Relaxed point defects in AlNbCl8 (C2/c)

Each is one defect in a periodic cell, named by the atoms that it adds and removes. Nearby atoms may have rearranged, and its site needn't be the most stable one. Unless it was free, the lattice is the bulk crystal's, which may come from another functional.

One Cl vacancy (Al6Cl47Nb6, charge +1), loosely relaxed in r2SCAN+rVV10:
59
Lattice="-5.8508 -6.9907 6.0269 5.8508 -6.9907 -6.0269 11.4566 0 5.9405" pbc="T T T"
Al 5.918 -6.45 -4.571
Cl 4.225 -4.414 -3.517
Cl 4.456 -7.751 -3.443
Cl 7.059 -6.264 -2.602
Al 5.759 -7.871 -1.454
Cl 4.417 -9.528 -0.605
Cl 10.106 -5.969 -0.552
Cl 4.477 -2.693 -0.464
Cl 4.438 -6.268 -0.44
Cl 7.098 -11.3 0.373
Cl 12.979 -7.994 0.393
Cl 7.097 -7.721 0.413
Cl 1.346 -4.34 0.372
Cl 1.394 -0.876 0.375
Cl 7.105 -4.457 0.564
Cl 1.126 -11.524 0.753
Nb 11.535 -9.426 1.4
Al 5.783 -6.114 1.481
Nb 5.788 -2.417 1.457
Nb -0.367 -9.668 1.74
Cl 10.198 -11.444 2.339
Cl 4.449 -4.433 2.337
Cl 10.057 -8.038 2.44
Cl 4.303 -1.014 2.449
Cl 4.453 -7.698 2.54
Cl 4.367 -11.285 2.576
Cl -1.637 -8.03 2.614
Cl 10.144 -4.371 2.552
Cl -1.407 -4.311 2.632
Cl 1.522 -9.091 2.79
Cl 12.898 -9.677 3.281
Cl 7.114 -2.658 3.332
Cl 7.172 -12.946 3.438
Cl 7.07 -6.236 3.411
Cl 12.873 -6.104 3.492
Cl 1.4 -5.914 3.472
Cl 12.78 -2.601 3.507
Cl 7.057 -9.511 3.601
Cl 1.231 -2.517 3.642
Nb 5.708 -11.543 4.458
Al 5.729 -7.826 4.474
Nb -0.088 -4.559 4.525
Nb 11.446 -4.615 4.452
Cl 4.383 -9.51 5.336
Cl 10.144 -2.552 5.309
Cl 4.374 -6.249 5.537
Cl -1.547 -5.981 5.535
Cl 9.935 -5.927 5.523
Cl 10.153 -13.317 5.568
Cl 10.73 -9.092 5.556
Cl 4.353 -2.695 5.554
Cl 7.044 -11.296 6.355
Cl 1.387 -8.012 6.424
Cl 7.001 -7.724 6.416
Cl 6.994 -4.471 6.587
Al 5.647 -6.136 7.467
Cl 4.301 -7.733 8.528
Cl 6.938 -6.285 9.421
Al 5.615 -7.912 10.402

One Cl vacancy (Al6Cl47Nb6, charge -1), loosely relaxed in r2SCAN+rVV10:
59
Lattice="-5.8508 -6.9907 6.0269 5.8508 -6.9907 -6.0269 11.4566 0 5.9405" pbc="T T T"
Al 5.873 -5.997 -4.616
Cl 4.549 -7.585 -3.483
Cl 7.15 -6.094 -2.652
Al 5.823 -7.719 -1.569
Cl 4.436 -9.388 -0.699
Cl 4.519 -6.147 -0.456
Cl 10.044 -6.06 -0.535
Cl 4.583 -2.674 -0.482
Cl 0.014 -6.996 0.008
Cl 1.181 -11.316 0.396
Cl 7.06 -11.177 0.409
Cl 13.005 -8.099 0.421
Cl 7.114 -7.672 0.371
Cl 1.366 -0.66 0.43
Cl 7.191 -4.44 0.643
Cl 1.632 -4.212 0.662
Nb -0.4 -9.204 1.186
Nb 11.547 -9.533 1.407
Al 5.804 -6.097 1.478
Nb 5.835 -2.391 1.46
Cl 10.179 -11.564 2.313
Cl -1.305 -11.258 2.31
Cl 10.025 -8.148 2.373
Cl 4.509 -4.415 2.375
Cl 4.321 -1.005 2.449
Cl -1.826 -8.016 2.54
Cl 4.419 -7.681 2.487
Cl 4.289 -11.356 2.576
Cl 1.431 -8.986 2.576
Cl -1.361 -4.288 2.584
Cl 12.821 -9.702 3.342
Cl 7.028 -6.303 3.44
Cl 13.281 -5.97 3.384
Cl 10.019 -5.02 3.384
Cl 7.166 -2.63 3.354
Cl 7.135 -12.977 3.486
Cl 6.941 -9.569 3.553
Cl 1.428 -5.844 3.564
Cl 12.761 -2.725 3.617
Cl 1.277 -2.421 3.615
Al 5.644 -7.887 4.448
Nb 5.619 -11.593 4.472
Nb -0.09 -4.452 4.522
Nb 11.869 -4.756 4.733
Cl 9.821 -9.794 5.274
Cl 4.261 -9.544 5.285
Cl 10.09 -13.323 5.501
Cl -1.554 -5.882 5.51
Cl 4.396 -2.805 5.522
Cl 10.278 -2.663 5.533
Cl 4.339 -6.312 5.558
Cl 6.866 -11.306 6.414
Cl 6.935 -7.835 6.381
Cl 1.409 -7.923 6.468
Cl 7.021 -4.595 6.625
Al 5.635 -6.264 7.496
Cl 4.309 -7.889 8.581
Cl 6.91 -6.399 9.411
Al 5.582 -7.978 10.548

One Cl vacancy (Al6Cl47Nb6, charge +2, atomic moments summing to 0.8 μB), loosely relaxed in r2SCAN+rVV10:
59
Lattice="-5.8508 -6.9907 6.0269 5.8508 -6.9907 -6.0269 11.4566 0 5.9405" pbc="T T T"
Al 5.774 -6.275 -4.602
Cl 4.379 -7.675 -3.462
Cl 7.045 -6.218 -2.674
Al 5.708 -7.75 -1.529
Cl 4.355 -9.47 -0.586
Cl 4.379 -6.205 -0.479
Cl 10.1 -5.998 -0.512
Cl 4.398 -2.644 -0.45
Cl 10.052 -9.528 -0.352
Cl 1.091 -8.229 0.242
Cl 7.026 -7.697 0.347
Cl 12.992 -8.083 0.445
Cl 1.327 -4.295 0.372
Cl 1.291 -0.77 0.389
Cl 1.212 -11.416 0.573
Cl 7.025 -4.429 0.581
Nb 11.557 -9.583 1.331
Al 5.701 -6.101 1.464
Nb 5.681 -2.408 1.487
Nb 0.161 -9.578 1.811
Cl -1.402 -11.392 2.225
Cl 10.243 -11.54 2.307
Cl -1.577 -8.215 2.294
Cl 4.359 -4.449 2.352
Cl 4.357 -7.716 2.489
Cl 4.183 -1.037 2.5
Cl 4.338 -11.357 2.577
Cl 10.103 -4.396 2.571
Cl -1.814 -4.164 2.629
Cl 10.438 -8.343 2.886
Cl 0.924 -5.845 3.231
Cl 13.2 -9.93 3.262
Cl 7.154 -12.997 3.437
Cl 7.02 -6.284 3.357
Cl 12.925 -6.019 3.437
Cl 7.013 -2.676 3.365
Cl 7.003 -9.557 3.516
Cl 1.509 -9.456 3.543
Cl 12.768 -2.602 3.516
Cl 1.06 -2.52 3.581
Al 5.68 -7.882 4.393
Nb 11.446 -4.608 4.439
Nb 5.698 -11.59 4.463
Nb -0.246 -4.461 4.604
Cl 4.367 -9.549 5.322
Cl 10.113 -2.563 5.312
Cl 10.12 -13.275 5.456
Cl 4.333 -6.297 5.497
Cl 9.999 -6.002 5.526
Cl -1.719 -5.901 5.529
Cl 7.044 -11.301 6.33
Cl 6.978 -7.779 6.332
Cl 1.219 -4.408 6.324
Cl 1.282 -7.95 6.517
Cl 6.947 -4.517 6.477
Al 5.607 -6.293 7.419
Cl 4.27 -7.823 8.498
Cl 6.944 -6.372 9.323
Al 5.586 -7.931 10.403

One Al vacancy (Al5Cl48Nb6, charge -3), loosely relaxed in r2SCAN+rVV10:
59
Lattice="-5.8508 -6.9907 6.0269 5.8508 -6.9907 -6.0269 11.4566 0 5.9405" pbc="T T T"
Cl 4.35 -7.835 -3.296
Cl 7.201 -6.273 -2.408
Al 5.785 -7.735 -1.687
Cl 4.531 -9.571 -0.534
Cl 10.116 -6.005 -0.532
Cl 4.417 -6.26 -0.382
Cl 4.441 -2.696 -0.439
Cl 1.465 -0.843 0.262
Cl 7.165 -11.409 0.402
Cl 13.025 -8.041 0.449
Cl 1.371 -4.31 0.359
Cl 1.377 -11.22 0.539
Cl 1.36 -7.909 0.528
Cl 7.04 -7.77 0.495
Cl 7.071 -4.462 0.614
Nb 5.729 -2.442 1.443
Nb -0.018 -9.606 1.497
Nb 11.54 -9.433 1.465
Al 5.736 -6.184 1.454
Cl 10.2 -11.453 2.297
Cl -1.416 -11.223 2.449
Cl 10.071 -7.998 2.447
Cl 4.431 -4.459 2.38
Cl -1.392 -7.911 2.474
Cl 10.108 -4.421 2.509
Cl 4.245 -1.049 2.459
Cl 4.35 -11.319 2.612
Cl 4.378 -7.723 2.594
Cl -1.404 -4.309 2.638
Cl 12.83 -9.682 3.346
Cl 7.153 -12.996 3.442
Cl 1.363 -9.56 3.43
Cl 7.033 -6.253 3.408
Cl 12.964 -5.973 3.394
Cl 7.07 -2.642 3.358
Cl 12.743 -2.584 3.444
Cl 1.372 -5.935 3.494
Cl 7.015 -9.538 3.559
Cl 1.28 -2.568 3.661
Nb 11.522 -4.52 4.399
Nb 5.709 -11.58 4.468
Al 5.709 -7.844 4.469
Nb -0.099 -4.519 4.539
Cl 10.067 -13.261 5.317
Cl 10.142 -2.568 5.276
Cl 4.403 -9.538 5.376
Cl 10.049 -5.936 5.445
Cl 10.056 -9.551 5.505
Cl 4.386 -6.253 5.53
Cl -1.542 -5.968 5.546
Cl 4.349 -2.646 5.578
Cl 7.069 -11.316 6.324
Cl 7.041 -7.723 6.343
Cl 1.348 -7.999 6.487
Cl 6.99 -4.458 6.557
Al 5.685 -6.183 7.483
Cl 4.382 -7.77 8.443
Cl 7.003 -6.259 9.32
Al 5.633 -7.733 10.624

One Nb vacancy (Al6Cl48Nb5, charge -5), loosely relaxed in r2SCAN+rVV10:
59
Lattice="-5.8508 -6.9907 6.0269 5.8508 -6.9907 -6.0269 11.4566 0 5.9405" pbc="T T T"
Al 5.833 -5.865 -4.528
Cl 4.559 -7.78 -3.441
Cl 7.177 -6.279 -2.575
Al 5.845 -7.853 -1.581
Cl 4.561 -9.526 -0.619
Cl 4.577 -6.235 -0.466
Cl 10.122 -5.993 -0.505
Cl 4.557 -2.731 -0.527
Cl 1.729 -7.951 0.026
Cl 7.146 -11.391 0.357
Cl 7.149 -7.738 0.422
Cl 1.371 -4.245 0.396
Cl 1.255 -0.793 0.411
Cl 13.029 -8.014 0.522
Cl 1.401 -11.53 0.602
Cl 7.151 -4.478 0.634
Nb 5.755 -2.431 1.391
Nb 11.513 -9.42 1.517
Al 5.791 -6.148 1.465
Cl 10.117 -11.469 2.277
Cl 4.443 -4.484 2.348
Cl -1.437 -11.529 2.394
Cl 4.24 -1.023 2.387
Cl 10.048 -7.992 2.479
Cl 4.452 -7.711 2.527
Cl 4.286 -11.348 2.636
Cl 10.12 -4.398 2.552
Cl -1.412 -4.239 2.598
Cl -1.761 -7.954 2.982
Cl 7.149 -12.987 3.416
Cl 12.705 -9.716 3.441
Cl 7.079 -6.273 3.431
Cl 1.339 -6.021 3.426
Cl 7.064 -2.648 3.358
Cl 6.981 -9.547 3.533
Cl 12.935 -6.035 3.53
Cl 12.708 -2.538 3.529
Cl 1.355 -2.548 3.62
Cl 1.731 -9.335 3.667
Nb 5.711 -11.529 4.468
Al 5.713 -7.855 4.47
Nb -0.07 -4.578 4.467
Nb 11.486 -4.581 4.468
Cl 9.692 -9.304 5.272
Cl 10.062 -2.549 5.317
Cl 4.444 -9.546 5.405
Cl -1.519 -6.031 5.403
Cl 10.094 -13.271 5.487
Cl 4.344 -6.272 5.507
Cl 10.077 -6.022 5.508
Cl 4.356 -2.65 5.577
Cl 7.137 -11.35 6.302
Cl 1.368 -7.999 6.447
Cl 6.968 -7.709 6.416
Cl 6.977 -4.483 6.595
Al 5.628 -6.148 7.475
Cl 4.27 -7.74 8.515
Cl 6.842 -6.236 9.405
Al 5.574 -7.856 10.519

One interstitial Cl atom (Al6Cl49Nb6, charge +1), loosely relaxed in r2SCAN+rVV10:
61
Lattice="-5.8508 -6.9907 6.0269 5.8508 -6.9907 -6.0269 11.4566 0 5.9405" pbc="T T T"
Al 5.895 -6.381 -4.56
Cl 4.266 -4.521 -3.531
Cl 4.494 -7.774 -3.434
Cl 7.129 -6.309 -2.628
Al 5.849 -7.883 -1.473
Cl 1.501 -7.353 -0.692
Cl 4.495 -9.525 -0.617
Cl 10.113 -5.97 -0.555
Cl 4.571 -6.239 -0.453
Cl 4.382 -2.713 -0.359
Cl 1.259 -4.253 0.299
Cl 1.336 -0.852 0.35
Cl 7.141 -11.322 0.371
Cl 7.179 -7.731 0.408
Cl 12.98 -7.992 0.451
Cl 7.135 -4.431 0.608
Cl 1.167 -11.544 0.727
Cl 1.715 -8.381 1.085
Nb 11.513 -9.431 1.423
Al 5.856 -6.131 1.489
Nb 5.749 -2.426 1.511
Nb -0.32 -9.694 1.831
Cl 10.155 -11.448 2.291
Cl 4.477 -4.485 2.376
Cl 10.085 -8.023 2.497
Cl 4.526 -7.735 2.532
Cl 10.028 -4.264 2.501
Cl 4.286 -1.001 2.502
Cl 4.411 -11.281 2.567
Cl -1.367 -4.331 2.631
Cl -1.54 -8.017 2.702
Cl 12.763 -5.859 3.237
Cl 12.858 -9.827 3.268
Cl 7.123 -6.258 3.42
Cl 7.074 -2.651 3.394
Cl 7.19 -12.964 3.458
Cl 1.266 -9.775 3.524
Cl 1.411 -6.005 3.499
Cl 12.705 -2.517 3.472
Cl 7.104 -9.53 3.616
Cl 1.289 -2.563 3.624
Nb 11.27 -4.451 4.438
Nb 5.725 -11.549 4.46
Al 5.768 -7.849 4.477
Nb -0.042 -4.587 4.526
Cl 4.408 -9.519 5.339
Cl 10.048 -2.48 5.286
Cl 4.38 -6.271 5.5
Cl 9.87 -5.902 5.459
Cl 10.124 -13.273 5.554
Cl -1.536 -5.958 5.553
Cl 4.333 -2.656 5.569
Cl 10.319 -9.411 5.656
Cl 7.052 -11.288 6.361
Cl 7.01 -7.721 6.431
Cl 1.349 -8.02 6.483
Cl 6.968 -4.464 6.522
Al 5.64 -6.115 7.427
Cl 4.275 -7.683 8.515
Cl 6.932 -6.228 9.388
Al 5.599 -7.802 10.384

One interstitial Cl atom (Al6Cl49Nb6, charge -1), loosely relaxed in r2SCAN+rVV10:
61
Lattice="-5.8508 -6.9907 6.0269 5.8508 -6.9907 -6.0269 11.4566 0 5.9405" pbc="T T T"
Al 5.807 -6.113 -4.523
Cl 4.407 -7.657 -3.492
Cl 7.062 -6.246 -2.594
Al 5.669 -7.803 -1.527
Cl 4.316 -9.483 -0.709
Cl 4.375 -6.254 -0.458
Cl 10.225 -5.995 -0.517
Cl 4.445 -2.631 -0.445
Cl 6.995 -11.225 0.24
Cl 12.995 -7.996 0.421
Cl 7.018 -7.772 0.361
Cl 1.355 -4.273 0.379
Cl 1.292 -0.71 0.432
Cl 1.42 -7.954 0.485
Cl 1.278 -11.437 0.593
Cl 7.048 -4.541 0.604
Nb 11.522 -9.39 1.441
Nb -0.027 -9.395 1.488
Al 5.745 -6.129 1.469
Nb 5.752 -2.259 1.464
Cl 10.213 -11.429 2.336
Cl 4.445 -4.536 2.331
Cl -1.372 -11.409 2.369
Cl 10.072 -7.952 2.444
Cl -1.446 -4.233 2.44
Cl -1.498 -8 2.512
Cl 4.477 -7.77 2.58
Cl 10.14 -4.275 2.56
Cl 4.51 -11.226 2.7
Cl 3.834 -1.62 2.738
Cl 1.33 -9.718 3.309
Cl 12.826 -9.642 3.351
Cl 7.117 -6.248 3.397
Cl 12.929 -5.952 3.429
Cl 7.053 -2.638 3.375
Cl 1.278 -5.994 3.455
Cl 1.071 -2.503 3.543
Cl 12.807 -2.496 3.567
Cl 7.448 -12.763 3.679
Cl 7.181 -9.474 3.651
Nb -0.175 -4.507 4.377
Nb 11.476 -4.526 4.44
Al 5.827 -7.797 4.468
Nb 5.824 -11.491 4.595
Cl -1.785 -5.79 5.302
Cl 10.142 -2.497 5.312
Cl 4.577 -9.49 5.425
Cl 10.137 -13.214 5.506
Cl 10.122 -9.648 5.522
Cl 4.432 -6.241 5.532
Cl 10.023 -5.953 5.451
Cl 4.321 -2.716 5.639
Cl 1.804 -8.625 6.189
Cl 7.088 -7.651 6.433
Cl 7.09 -11.214 6.535
Cl 7.016 -4.416 6.595
Cl -0.077 -6.904 7.509
Al 5.687 -6.108 7.462
Cl 4.349 -7.696 8.532
Cl 6.96 -6.218 9.403
Al 5.623 -7.805 10.466

One interstitial Cl atom (Al6Cl49Nb6, charge +2, atomic moments summing to 0.8 μB), loosely relaxed in r2SCAN+rVV10:
61
Lattice="-5.8508 -6.9907 6.0269 5.8508 -6.9907 -6.0269 11.4566 0 5.9405" pbc="T T T"
Al 5.93 -6.418 -4.516
Cl 4.492 -7.766 -3.4
Cl 4.257 -4.475 -3.441
Cl 7.122 -6.292 -2.577
Al 5.843 -7.89 -1.436
Cl 1.482 -7.533 -0.95
Cl 4.506 -9.553 -0.596
Cl 10.12 -5.925 -0.532
Cl 4.526 -6.27 -0.42
Cl 4.402 -2.68 -0.376
Cl 1.356 -4.541 0.163
Cl 7.161 -11.342 0.376
Cl 12.895 -8.025 0.387
Cl 1.365 -0.894 0.399
Cl 7.156 -7.727 0.451
Cl 7.108 -4.432 0.596
Cl 1.156 -11.551 0.767
Cl 1.701 -8.375 0.93
Nb 11.385 -9.441 1.296
Al 5.824 -6.109 1.511
Nb 5.755 -2.41 1.499
Nb -0.36 -9.702 1.824
Cl 10.186 -11.414 2.349
Cl 4.453 -4.451 2.372
Cl 10.082 -8.053 2.504
Cl 9.997 -4.211 2.457
Cl 4.298 -0.979 2.497
Cl 4.42 -11.237 2.582
Cl -1.536 -7.973 2.64
Cl 4.495 -7.694 2.581
Cl -1.336 -4.332 2.618
Cl 12.674 -5.898 3.051
Cl 12.949 -9.752 3.255
Cl 1.322 -9.607 3.427
Cl 7.104 -6.218 3.446
Cl 7.071 -2.655 3.397
Cl 7.188 -12.947 3.47
Cl 1.425 -6.014 3.49
Cl 12.722 -2.529 3.511
Cl 7.106 -9.487 3.622
Cl 1.288 -2.556 3.64
Nb 11.259 -4.467 4.352
Nb 5.735 -11.515 4.463
Al 5.771 -7.819 4.497
Nb -0.021 -4.6 4.528
Cl 4.425 -9.474 5.371
Cl 9.869 -5.922 5.387
Cl 10.105 -2.541 5.358
Cl 4.24 -2.699 5.499
Cl 10.13 -13.311 5.616
Cl 10.265 -9.486 5.643
Cl 4.416 -6.21 5.572
Cl -1.52 -5.964 5.551
Cl 7.09 -11.241 6.346
Cl 1.377 -8.014 6.495
Cl 7.032 -7.681 6.466
Cl 7.014 -4.406 6.682
Al 5.641 -6.162 7.508
Cl 4.275 -7.692 8.583
Cl 6.933 -6.231 9.452
Al 5.611 -7.826 10.458

One interstitial Al atom (Al7Cl48Nb6, charge +3), loosely relaxed in r2SCAN+rVV10:
61
Lattice="-5.8508 -6.9907 6.0269 5.8508 -6.9907 -6.0269 11.4566 0 5.9405" pbc="T T T"
Al 5.85 -6.131 -4.573
Cl 4.524 -7.753 -3.427
Cl 7.17 -6.286 -2.591
Al 5.773 -7.734 -1.547
Cl 4.522 -9.528 -0.663
Cl 10.118 -5.931 -0.512
Cl 4.463 -6.192 -0.399
Cl 4.421 -2.571 -0.394
Cl 7.056 -11.484 0.446
Cl 12.985 -8.028 0.427
Cl 7.113 -7.733 0.372
Cl 1.347 -4.326 0.406
Cl 1.327 -0.748 0.439
Cl 1.454 -8.015 0.474
Cl 7.122 -4.382 0.532
Cl 1.341 -11.452 0.621
Nb -0.014 -9.422 1.482
Nb 11.508 -9.422 1.457
Al 5.752 -6.28 1.467
Nb 5.742 -2.686 1.474
Cl 10.154 -11.453 2.316
Cl -1.306 -11.476 2.399
Cl 4.369 -4.382 2.413
Cl 4.42 -0.773 2.389
Cl 4.447 -11.482 2.485
Cl -1.49 -8.027 2.511
Cl 10.043 -8.014 2.466
Cl 10.154 -4.324 2.531
Cl 4.386 -7.732 2.562
Cl -1.577 -4.465 2.613
Cl 12.839 -9.698 3.327
Cl 7.034 -6.191 3.337
Cl 7.072 -2.569 3.335
Cl 7.099 -12.959 3.387
Cl 1.319 -9.642 3.405
Cl 12.951 -5.989 3.429
Cl 1.376 -5.933 3.446
Cl 6.977 -9.528 3.599
Cl 1.331 -2.603 3.632
Cl 12.808 -2.558 3.552
Nb -0.081 -4.426 4.251
Nb 11.478 -4.584 4.439
Al 5.723 -7.735 4.483
Nb 5.726 -11.416 4.709
Cl 4.316 -9.594 5.328
Cl 10.149 -2.558 5.326
Cl 10.005 -5.987 5.449
Cl 10.144 -13.27 5.506
Cl 4.326 -6.287 5.527
Cl 10.114 -9.697 5.551
Cl -1.455 -5.965 5.575
Cl 4.322 -2.652 5.562
Cl 7.224 -11.457 6.349
Cl 6.973 -7.753 6.363
Cl 1.222 -7.768 6.573
Cl 6.951 -4.486 6.564
Al -0.099 -6.071 7.491
Al 5.647 -6.131 7.509
Cl 4.321 -7.74 8.524
Cl 6.962 -6.281 9.397
Al 5.627 -7.881 10.465

One interstitial Al atom (Al7Cl48Nb6, charge +2, atomic moments summing to 0.9 μB), loosely relaxed in r2SCAN+rVV10:
61
Lattice="-5.8508 -6.9907 6.0269 5.8508 -6.9907 -6.0269 11.4566 0 5.9405" pbc="T T T"
Al 5.847 -6.144 -4.56
Cl 4.522 -7.763 -3.448
Cl 7.146 -6.281 -2.593
Al 5.753 -7.741 -1.525
Cl 4.484 -9.542 -0.692
Cl 10.108 -5.929 -0.519
Cl 4.42 -6.239 -0.433
Cl 4.396 -2.553 -0.416
Cl 7.031 -11.435 0.447
Cl 12.985 -8.026 0.436
Cl 7.07 -7.76 0.381
Cl 1.343 -4.327 0.397
Cl 1.325 -0.75 0.431
Cl 1.448 -8.022 0.475
Cl 1.331 -11.46 0.617
Cl 7.097 -4.492 0.556
Nb 11.509 -9.431 1.443
Nb -0.013 -9.43 1.495
Al 5.748 -6.181 1.469
Nb 5.747 -2.636 1.47
Cl 10.167 -11.461 2.32
Cl -1.317 -11.478 2.394
Cl 4.398 -4.494 2.384
Cl 4.411 -0.695 2.389
Cl 4.466 -11.434 2.487
Cl -1.489 -8.025 2.504
Cl 10.049 -8.022 2.464
Cl 10.156 -4.325 2.541
Cl 4.426 -7.76 2.555
Cl -1.548 -4.454 2.573
Cl 12.835 -9.7 3.327
Cl 7.115 -12.927 3.411
Cl 1.314 -9.657 3.401
Cl 7.077 -6.239 3.37
Cl 12.949 -5.998 3.436
Cl 7.099 -2.554 3.355
Cl 1.388 -5.927 3.455
Cl 7.011 -9.543 3.628
Cl 1.316 -2.586 3.633
Cl 12.808 -2.559 3.552
Nb -0.079 -4.427 4.253
Nb 11.478 -4.585 4.439
Al 5.742 -7.741 4.462
Nb 5.726 -11.42 4.71
Cl 4.331 -9.577 5.329
Cl 10.149 -2.559 5.326
Cl 10.007 -5.997 5.444
Cl 10.144 -13.272 5.506
Cl 4.349 -6.282 5.53
Cl -1.471 -5.933 5.55
Cl 10.118 -9.699 5.551
Cl 4.33 -2.663 5.564
Cl 7.194 -11.446 6.391
Cl 6.976 -7.763 6.384
Cl 1.231 -7.686 6.573
Cl 6.963 -4.488 6.569
Al -0.104 -6.077 7.494
Al 5.651 -6.145 7.495
Cl 4.323 -7.742 8.532
Cl 6.962 -6.282 9.396
Al 5.627 -7.88 10.465

One interstitial Nb atom (Al6Cl48Nb7, charge +5), loosely relaxed in r2SCAN+rVV10:
61
Lattice="-5.8508 -6.9907 6.0269 5.8508 -6.9907 -6.0269 11.4566 0 5.9405" pbc="T T T"
Al 5.956 -6.143 -4.621
Cl 4.689 -7.767 -3.272
Cl 7.313 -6.096 -2.64
Al 5.752 -7.052 -1.494
Cl 3.926 -9.54 -0.661
Cl 10.256 -5.919 -0.481
Cl 4.19 -6.087 -0.355
Cl 4.405 -2.632 -0.341
Cl 6.815 -7.762 0.281
Cl 1.616 -4.359 0.333
Cl 1.319 -0.825 0.449
Cl 1.52 -11.461 0.505
Nb 4.361 -11.417 0.469
Cl 6.593 -11.315 0.521
Cl 12.986 -8.024 0.473
Cl 1.301 -7.876 0.485
Cl 6.86 -4.515 0.656
Nb 11.493 -9.423 1.475
Nb -0.109 -9.328 1.508
Nb 5.765 -2.328 1.51
Al 5.546 -6.127 1.627
Cl -1.206 -11.514 2.367
Cl 10.155 -11.468 2.356
Cl 9.74 -4.364 2.352
Cl -1.615 -7.965 2.453
Cl 9.991 -8.041 2.487
Cl 4.148 -4.453 2.527
Cl -0.941 -4.308 2.515
Cl 4.352 -0.877 2.535
Cl 4.328 -7.8 2.582
Nb 1.29 -4.419 2.572
Cl 4.035 -11.358 2.71
Cl 12.816 -9.696 3.357
Cl 1.245 -9.627 3.364
Cl 6.947 -6.28 3.402
Cl 12.704 -5.92 3.437
Cl 6.948 -2.782 3.415
Cl 7.157 -12.841 3.513
Cl 6.968 -9.577 3.623
Cl 12.689 -2.653 3.565
Cl 1.521 -6.311 3.709
Cl 1.739 -2.556 3.714
Nb 11.083 -4.485 4.097
Al 5.66 -7.809 4.556
Nb 6.019 -11.467 4.882
Cl -1.719 -6.314 5.342
Cl 10.131 -2.59 5.345
Cl 4.414 -9.634 5.41
Cl 10.178 -9.798 5.539
Cl 9.957 -5.859 5.475
Cl 10.164 -13.28 5.568
Cl 4.302 -6.301 5.584
Cl 4.329 -2.695 5.611
Cl 6.975 -7.738 6.412
Cl 7.358 -11.334 6.629
Cl 1.413 -7.953 6.587
Cl 6.97 -4.479 6.617
Al 5.632 -6.112 7.498
Cl 4.284 -7.742 8.58
Cl 6.961 -6.313 9.413
Al 5.596 -7.816 10.437

One interstitial Nb atom (Al6Cl48Nb7, charge +4, atomic moments summing to 0.9 μB), relaxed in r2SCAN+rVV10:
61
Lattice="-5.8508 -6.9907 6.0269 5.8508 -6.9907 -6.0269 11.4566 0 5.9405" pbc="T T T"
Al 5.934 -6.168 -4.549
Cl 4.586 -7.758 -3.405
Cl 7.195 -6.198 -2.571
Al 5.754 -7.542 -1.5
Cl 4.082 -9.45 -0.761
Cl 4.312 -6.2 -0.426
Cl 10.217 -5.914 -0.447
Cl 4.409 -2.638 -0.357
Cl 1.616 -4.413 0.276
Cl 6.92 -7.761 0.406
Cl 1.349 -0.795 0.449
Cl 1.559 -11.43 0.547
Nb 4.329 -11.39 0.469
Cl 12.965 -8.03 0.452
Cl 1.36 -7.894 0.507
Cl 6.585 -11.284 0.576
Cl 6.865 -4.487 0.678
Nb 11.478 -9.423 1.474
Nb -0.083 -9.319 1.523
Nb 5.739 -2.331 1.514
Al 5.575 -6.174 1.55
Cl -1.21 -11.475 2.354
Cl 10.153 -11.468 2.366
Cl -1.583 -7.931 2.446
Cl 9.804 -4.31 2.396
Cl 9.991 -8.028 2.493
Cl 4.095 -4.442 2.485
Cl -0.928 -4.299 2.456
Cl 4.297 -0.903 2.531
Cl 4.309 -7.79 2.58
Nb 1.328 -4.403 2.565
Cl 4.039 -11.403 2.756
Cl 12.809 -9.692 3.35
Cl 1.244 -9.628 3.395
Cl 6.902 -6.248 3.415
Cl 12.747 -5.913 3.39
Cl 6.914 -2.771 3.436
Cl 7.126 -12.863 3.512
Cl 6.94 -9.564 3.615
Cl 12.733 -2.615 3.557
Cl 1.486 -6.275 3.756
Cl 1.569 -2.458 3.785
Nb 11.162 -4.477 4.139
Al 5.63 -7.8 4.543
Nb 5.954 -11.471 4.832
Cl -1.68 -6.277 5.306
Cl 4.384 -9.609 5.415
Cl 10.175 -2.57 5.357
Cl 10.195 -9.755 5.542
Cl 9.988 -5.87 5.455
Cl 10.212 -13.235 5.555
Cl 4.284 -6.294 5.601
Cl 4.294 -2.705 5.625
Cl 6.962 -7.734 6.401
Cl 7.312 -11.307 6.576
Cl 1.388 -7.936 6.617
Cl 6.958 -4.475 6.608
Al 5.632 -6.114 7.499
Cl 4.301 -7.734 8.597
Cl 6.979 -6.291 9.397
Al 5.634 -7.797 10.455
